Relaxed structures from a DFT study of Ga on P's site in InP (F-43m)

They can include metastable forms and reference structures, such as a clean host or a free molecule. Learned potentials proposed many of the starting structures, and made any amorphous part.

A periodic cell (GaIn108P107, charge -1, net moment 1 μB), relaxed in HSE06:
216
Lattice="0 0 17.7201 0 17.7203 0 -17.7203 0 0" pbc="T T T"
In -11.844 0.007 0.008
In -14.782 3.039 0.048
In -8.867 2.952 0.001
In 0.002 11.821 0.001
In -14.774 14.798 0.009
In -0.09 0.018 0.051
Ga -16.191 1.427 1.445
P -1.512 4.465 1.442
P -10.342 1.477 1.478
P -4.429 1.473 1.473
P -7.384 4.43 1.475
P -13.226 4.491 1.473
P -16.24 7.382 1.473
P -10.311 7.41 1.481
P -4.442 7.395 1.467
P -13.289 10.339 1.477
P -7.38 10.334 1.478
P -1.476 10.337 1.475
P -16.244 13.295 1.478
P -10.32 13.273 1.476
P -4.456 13.264 1.482
P -13.263 16.217 1.502
P -7.386 16.243 1.477
P -1.538 16.18 1.475
In -5.905 2.949 2.948
In -0.063 3.01 2.949
In -14.747 5.908 2.943
In -2.969 5.922 2.944
In -17.716 8.858 2.948
In -2.957 17.7 2.944
In -8.867 0 2.953
In -11.824 2.952 2.959
In -8.858 5.907 2.955
In -11.811 8.865 2.954
In -5.908 8.862 2.954
In -14.767 11.821 2.953
In -8.853 11.806 2.955
In -2.954 11.811 2.955
In -11.795 14.748 2.952
In -5.912 14.763 2.954
In 0.002 14.777 2.96
In -14.76 17.714 2.983
P -7.384 1.476 4.43
P -1.48 1.46 4.427
P -16.229 4.43 4.423
P -10.331 4.431 4.432
P -4.425 4.426 4.425
P -13.286 7.391 4.436
P -7.377 7.381 4.432
P -1.473 7.379 4.425
P -16.243 10.337 4.43
P -10.331 10.335 4.435
P -4.428 10.331 4.432
P -13.281 13.281 4.437
P -7.382 13.284 4.435
P -1.477 13.284 4.432
P -10.328 16.234 4.437
P -4.439 16.238 4.436
P -13.241 1.454 4.467
P -16.221 16.195 4.467
In -14.749 2.933 5.891
In -2.953 2.942 5.903
In -8.858 2.954 5.908
In -17.708 5.904 5.902
In -11.811 5.904 5.905
In -5.901 5.902 5.904
In -14.763 8.865 5.908
In -8.856 8.856 5.907
In -2.949 8.854 5.904
In -11.809 11.809 5.911
In -5.902 11.81 5.907
In -0.001 11.811 5.908
In -14.765 14.737 5.933
In -8.856 14.762 5.911
In -2.951 14.764 5.906
In -17.7 17.701 5.891
In -11.783 17.718 5.933
In -5.913 17.716 5.909
P -16.239 1.472 7.377
P -10.315 1.479 7.405
P -4.432 1.472 7.385
P -13.291 4.428 7.381
P -7.377 4.43 7.383
P -1.47 4.424 7.374
P -16.239 7.385 7.384
P -10.334 7.382 7.384
P -4.426 7.38 7.381
P -13.287 10.337 7.391
P -7.381 10.334 7.384
P -1.477 10.331 7.383
P -16.246 13.268 7.405
P -10.335 13.288 7.389
P -4.429 13.287 7.384
P -13.282 16.235 7.39
P -7.384 16.24 7.391
P -1.475 16.244 7.382
In -17.714 2.947 8.855
In -11.814 2.953 8.86
In -5.904 2.953 8.859
In -14.763 5.903 8.86
In -8.857 5.905 8.857
In -2.947 5.901 8.852
In -11.81 8.858 8.86
In -5.903 8.857 8.857
In 0.001 8.857 8.859
In -14.764 11.808 8.873
In -8.859 11.812 8.861
In -2.952 11.81 8.858
In -11.812 14.766 8.868
In -5.904 14.763 8.861
In 0.001 14.767 8.86
In -14.764 17.717 8.857
In -8.855 17.717 8.873
In -2.95 17.717 8.86
P -13.292 1.477 10.338
P -7.381 1.479 10.335
P -1.474 1.476 10.336
P -16.242 4.428 10.336
P -10.335 4.432 10.333
P -4.425 4.43 10.331
P -13.288 7.384 10.335
P -7.382 7.384 10.334
P -1.476 7.379 10.331
P -16.246 10.335 10.335
P -10.336 10.338 10.338
P -4.43 10.335 10.334
P -13.291 13.293 10.345
P -7.384 13.29 10.338
P -1.478 13.288 10.334
P -16.244 16.245 10.338
P -10.34 16.244 10.345
P -4.431 16.241 10.336
In -17.718 0.002 11.822
In -11.821 0 11.824
In -14.768 2.952 11.822
In -8.86 2.954 11.809
In -2.951 2.954 11.813
In -11.811 5.906 11.811
In -5.903 5.906 11.807
In 0 5.904 11.813
In -14.764 8.869 11.804
In -8.859 8.86 11.811
In -2.952 8.857 11.807
In -11.813 11.817 11.816
In -5.907 11.812 11.811
In 0 11.814 11.81
In -14.767 14.775 11.824
In -8.864 14.766 11.816
In -2.952 14.765 11.811
In -5.916 17.717 11.805
P -16.245 1.478 13.299
P -10.332 1.479 13.284
P -4.451 1.48 13.268
P -13.284 4.434 13.286
P -7.384 4.433 13.281
P -1.475 4.428 13.289
P -16.247 7.404 13.268
P -10.336 7.387 13.286
P -4.43 7.384 13.284
P -13.29 10.342 13.288
P -7.385 10.338 13.288
P -1.48 10.337 13.281
P -16.246 13.287 13.286
P -10.342 13.295 13.293
P -4.433 13.29 13.286
P -7.388 16.244 13.288
P -1.48 16.238 13.287
P -13.304 16.257 13.308
In -2.981 -0.001 14.739
In -14.766 5.935 14.738
In -14.78 0.014 14.812
In -8.867 -0.001 14.768
In -11.815 2.947 14.77
In -5.913 2.954 14.76
In 0.001 2.954 14.787
In -8.858 5.908 14.76
In -2.952 5.906 14.762
In -11.812 8.868 14.762
In -5.906 8.86 14.761
In 0 8.866 14.761
In -14.766 11.82 14.769
In -8.864 11.817 14.764
In -2.954 11.812 14.76
In -17.713 14.771 14.773
In -11.821 14.774 14.773
In -5.914 14.765 14.762
P -7.386 1.477 16.242
P -1.523 1.464 16.2
P -10.33 4.436 16.236
P -4.441 4.436 16.234
P -16.229 4.476 16.2
P -13.282 7.392 16.235
P -7.385 7.388 16.236
P -1.482 7.394 16.234
P -16.244 10.339 16.242
P -10.337 10.343 16.24
P -4.434 10.339 16.237
P -13.299 13.299 16.25
P -7.389 13.291 16.24
P -1.482 13.284 16.237
P -4.439 16.236 16.235
P -10.345 16.252 16.25
P -13.297 1.514 16.258
P -16.281 16.255 16.261
In -2.96 2.943 17.694
In -17.709 5.912 17.694
In -11.776 5.942 17.715
In -5.913 5.908 17.714
In -14.763 8.86 17.716
In -8.852 8.873 17.714
In -2.955 8.866 17.714
In -11.817 11.82 17.718
In -5.919 11.805 17.714
In -2.989 14.73 17.716
In -8.866 14.77 17.718
In -5.907 17.717 17.716

A periodic cell (GaIn108P107, charge -2), relaxed in HSE06:
216
Lattice="0 0 17.7201 0 17.7203 0 -17.7203 0 0" pbc="T T T"
In -11.822 -0.002 0.001
In -5.875 0 0
In -2.951 2.923 0
In -14.747 2.973 0.008
In -0.002 5.898 0.001
In -2.95 8.87 0.001
In -5.925 11.796 0.008
In -8.85 14.77 0.001
In -2.932 14.781 0.019
In -0.013 17.701 0.019
P -16.209 1.512 1.456
P -10.336 1.476 1.476
P -4.459 1.507 1.497
P -1.476 4.42 1.476
P -13.268 4.452 1.479
P -7.402 4.45 1.473
P -16.244 7.384 1.475
P -10.336 7.385 1.476
P -4.428 7.384 1.476
P -13.271 10.319 1.472
P -7.404 10.317 1.479
P -1.477 10.348 1.475
P -16.214 13.262 1.493
P -10.336 13.292 1.475
P -4.463 13.257 1.456
P -13.3 16.245 1.475
P -7.373 16.244 1.476
Ga -1.481 16.25 1.47
In -5.922 2.97 2.942
In -2.95 5.898 2.95
In -0.002 8.871 2.949
In -14.752 11.8 2.941
In -11.823 14.771 2.949
In -0.022 14.791 2.93
In -8.85 17.719 2.95
In -2.932 17.701 2.939
In -14.795 0.003 2.952
In 0.002 2.926 2.953
In -11.813 2.953 2.954
In -14.768 5.907 2.954
In -8.866 5.915 2.954
In -11.807 8.855 2.953
In -5.905 8.861 2.954
In -8.859 11.816 2.954
In -2.954 11.843 2.952
In -5.877 14.767 2.953
P -13.288 1.477 4.428
P -7.386 1.483 4.435
P -16.244 4.432 4.428
P -10.337 4.434 4.432
P -4.435 4.435 4.435
P -13.288 7.385 4.432
P -7.386 7.385 4.432
P -1.476 7.385 4.428
P -16.239 10.336 4.433
P -10.337 10.336 4.432
P -4.429 10.336 4.428
P -13.288 13.287 4.433
P -7.384 13.292 4.428
P -10.336 16.245 4.428
P -1.495 1.512 4.463
P -1.459 13.262 4.458
P -16.214 16.227 4.458
P -4.463 16.264 4.463
In -11.813 0.003 5.904
In 0.001 0.003 5.877
In -14.769 2.951 5.902
In -8.86 2.954 5.905
In -2.944 2.973 5.924
In -17.718 5.908 5.904
In -11.815 5.907 5.906
In -5.906 5.908 5.905
In -14.768 8.862 5.904
In -8.859 8.863 5.906
In -2.955 8.862 5.904
In -11.814 11.816 5.904
In -5.903 11.818 5.902
In -0.011 11.8 5.92
In -14.752 14.78 5.92
In -8.859 14.766 5.904
In -2.955 14.768 5.877
In -5.925 17.712 5.924
P -16.244 1.477 7.383
P -10.336 1.481 7.385
P -4.435 1.483 7.387
P -13.29 4.431 7.382
P -7.384 4.432 7.384
P -1.473 4.452 7.403
P -16.24 7.385 7.384
P -10.336 7.385 7.383
P -4.433 7.385 7.385
P -13.289 10.337 7.383
P -7.383 10.338 7.382
P -1.479 10.319 7.401
P -16.239 13.287 7.384
P -10.337 13.288 7.384
P -4.429 13.292 7.383
P -13.271 16.248 7.401
P -7.404 16.241 7.403
P -1.477 16.245 7.372
In -2.95 -0.002 8.85
In -0.002 14.771 8.849
In -14.767 0.003 8.858
In -8.866 0.004 8.867
In -17.718 2.953 8.859
In -11.814 2.955 8.858
In -5.906 2.954 8.86
In -14.766 5.907 8.857
In -8.859 5.907 8.859
In -2.956 5.915 8.867
In -11.814 8.862 8.858
In -5.907 8.862 8.858
In 0.002 8.855 8.865
In -14.768 11.816 8.858
In -8.859 11.814 8.857
In -2.955 11.816 8.858
In -11.807 14.767 8.865
In -5.905 14.766 8.859
P -13.287 1.481 10.335
P -7.384 1.48 10.337
P -1.476 1.476 10.336
P -16.24 4.434 10.335
P -10.336 4.432 10.336
P -4.432 4.433 10.337
P -13.288 7.385 10.335
P -7.384 7.384 10.336
P -1.476 7.385 10.335
P -16.24 10.336 10.335
P -10.336 10.337 10.335
P -4.433 10.335 10.335
P -13.288 13.288 10.335
P -7.386 13.288 10.335
P -1.476 13.292 10.335
P -16.244 16.245 10.335
P -10.336 16.244 10.335
P -4.428 16.244 10.336
In -11.805 0.004 11.805
In -5.904 0.002 11.814
In -0.002 -0.002 11.822
In -14.767 2.954 11.811
In -8.858 2.955 11.814
In -2.954 2.952 11.814
In -17.718 5.915 11.805
In -11.813 5.907 11.813
In -5.907 5.906 11.814
In -14.766 8.863 11.813
In -8.859 8.861 11.813
In -2.956 8.853 11.805
In -17.718 11.816 11.812
In -11.815 11.814 11.813
In -5.906 11.815 11.812
In -14.768 14.766 11.812
In -8.866 14.766 11.805
In -2.95 14.77 11.822
P -16.237 1.483 13.285
P -10.335 1.48 13.287
P -4.426 1.474 13.29
P -13.288 4.432 13.288
P -7.381 4.43 13.29
P -1.478 4.451 13.269
P -16.24 7.385 13.286
P -10.336 7.384 13.288
P -4.432 7.383 13.287
P -13.29 10.338 13.289
P -7.384 10.336 13.288
P -1.473 10.317 13.268
P -16.244 13.292 13.288
P -10.337 13.288 13.286
P -4.435 13.285 13.285
P -13.269 16.241 13.268
P -7.402 16.247 13.269
P -1.476 16.244 13.299
In -0.009 2.971 14.749
In -2.944 11.796 14.747
In -5.922 14.778 14.749
In -14.748 17.712 14.747
In -8.857 0.002 14.768
In -2.951 0 14.797
In -5.901 2.95 14.77
In -11.811 2.954 14.766
In -14.767 5.908 14.766
In -8.858 5.906 14.765
In -2.954 5.906 14.768
In -17.718 8.861 14.767
In -11.814 8.862 14.764
In -5.906 8.86 14.766
In -14.769 11.818 14.769
In -8.86 11.815 14.766
In -11.813 14.766 14.767
In 0.002 14.767 14.794
P -13.285 1.483 16.237
P -7.381 1.474 16.245
P -1.454 1.507 16.213
P -16.237 4.435 16.236
P -10.335 4.432 16.24
P -4.426 4.429 16.245
P -13.287 7.385 16.239
P -7.384 7.383 16.24
P -1.476 7.384 16.243
P -16.244 10.336 16.243
P -10.337 10.335 16.239
P -4.435 10.333 16.237
P -13.289 13.292 16.243
P -7.386 13.285 16.237
P -1.495 13.257 16.208
P -10.336 16.244 16.244
P -4.459 16.223 16.213
P -16.209 16.264 16.208
In -8.857 2.952 17.717
In -11.805 5.915 17.716
In -5.904 5.906 17.717
In -14.767 8.862 17.717
In -8.866 8.853 17.716
In -11.814 11.816 17.717
In 0.001 11.843 17.717
In -14.795 14.768 17.717
